Relaxed structures: Fm-3m LiI(110) on P-62m SrP(10-10)

2 cells of LiI(110) on 1 of SrP(10-10), with [001] along [0001]; the film is strained by +0.9% and −4.6% in the plane and +1.1% along its normal. The learned potential PET-MAD placed the film on the substrate, for up to three pairs of terminations. DFT then relaxed up to 6 Å on each side of the interface, with the rest of the substrate held and the rest of the film rigid, and the same atoms of each slab alone.

The interface (18 I, 18 Li, 24 P and 24 Sr atoms), relaxed in r2SCAN+rVV10:
84
Lattice="6.0269 0 0 0 8.0547 0 0 0 60.48" pbc="T T F"
Sr 3.014 5.834 7.47
P 1.116 8.027 7.661
P 4.909 8.034 7.66
Sr 0.001 2.644 7.757
P 1.879 4.026 9.785
P 4.147 4.023 9.784
Sr 3.013 1.116 9.862
Sr 6.025 6.464 9.94
Sr 0 2.801 12.004
P 1.154 0 12.204
P 4.873 0 12.204
Sr 3.013 5.479 12.394
Sr 3.013 1.452 14.34
P 1.154 4.027 14.529
P 4.873 4.027 14.529
Sr 0 6.828 14.73
P 1.892 0 16.855
P 4.135 0 16.855
Sr 0 2.453 16.855
Sr 3.013 5.151 16.855
Sr 0 6.828 18.979
P 1.154 4.027 19.18
P 4.873 4.027 19.18
Sr 3.013 1.452 19.369
Sr 3.013 5.479 21.315
P 1.154 0 21.505
P 4.873 0 21.505
Sr 0 2.801 21.706
Sr 3.013 1.123 23.83
P 1.892 4.027 23.83
P 4.135 4.027 23.83
Sr 0 6.481 23.83
Sr 0 2.801 25.955
P 1.154 0 26.155
P 4.873 0 26.155
Sr 3.013 5.479 26.345
Sr 3.013 1.452 28.291
P 1.154 4.027 28.481
P 4.873 4.027 28.481
Sr 0.012 6.822 28.702
Sr 0.001 2.422 30.734
Sr 3.056 5.164 30.797
P 1.906 0.012 30.882
P 4.156 0.004 30.898
P 1.198 4.063 32.843
Sr 0.048 6.712 32.939
P 4.959 3.991 33.088
Sr 3.019 1.76 33.258
Li 0.312 3.652 35.044
I 2.659 7.112 35.353
I 2.618 2.985 36.406
Li 4.839 7.112 36.867
I 5.638 5.032 38.276
I 5.623 1.061 38.372
Li 2.473 1.167 38.392
Li 2.546 4.875 38.355
I 2.644 7.057 40.347
Li 5.706 7.072 40.363
I 2.611 3.05 40.548
Li 5.584 3.055 40.462
Li 2.629 1.033 42.586
I 5.642 1.033 42.586
Li 2.629 5.06 42.586
I 5.642 5.06 42.586
I 2.629 3.047 44.719
Li 5.642 3.047 44.719
I 2.629 7.074 44.719
Li 5.642 7.074 44.719
Li 2.629 1.033 46.853
I 5.642 1.033 46.853
Li 2.629 5.06 46.853
I 5.642 5.06 46.853
Li 5.633 3.049 48.892
Li 5.633 7.077 48.892
I 2.628 3.045 48.97
I 2.628 7.073 48.97
I 5.643 1.034 51.004
I 5.643 5.062 51.004
Li 2.637 1.039 51.245
Li 2.637 5.067 51.245
Li 5.641 3.048 52.852
Li 5.641 7.075 52.852
I 2.625 3.049 53.237
I 2.625 7.077 53.237

The strained slab of Fm-3m LiI(110) alone (18 I and 18 Li atoms), relaxed in r2SCAN+rVV10:
36
Lattice="6.0269 0 0 0 8.0547 0 0 0 30.24" pbc="T T F"
I 2.827 3.078 6.589
I 2.751 7.103 6.602
Li 0.026 3.082 7
Li 5.519 7.112 7.004
Li 2.793 1.069 8.588
Li 2.795 5.083 8.586
I 5.807 1.07 8.837
I 5.808 5.095 8.838
I 2.786 3.081 10.882
I 2.801 7.11 10.892
Li 5.74 3.086 10.974
Li 5.832 7.111 10.97
Li 2.794 1.068 13
I 5.807 1.068 13
Li 2.794 5.095 13
I 5.807 5.095 13
I 2.794 3.081 15.133
Li 5.807 3.081 15.133
I 2.794 7.109 15.133
Li 5.807 7.109 15.133
Li 2.794 1.068 17.267
I 5.807 1.068 17.267
Li 2.794 5.095 17.267
I 5.807 5.095 17.267
Li 5.798 3.084 19.306
Li 5.798 7.111 19.306
I 2.793 3.08 19.384
I 2.793 7.107 19.384
I 5.808 1.069 21.418
I 5.808 5.096 21.418
Li 2.802 1.074 21.659
Li 2.802 5.101 21.659
Li 5.806 3.082 23.266
Li 5.806 7.11 23.266
I 2.79 3.084 23.651
I 2.79 7.111 23.651
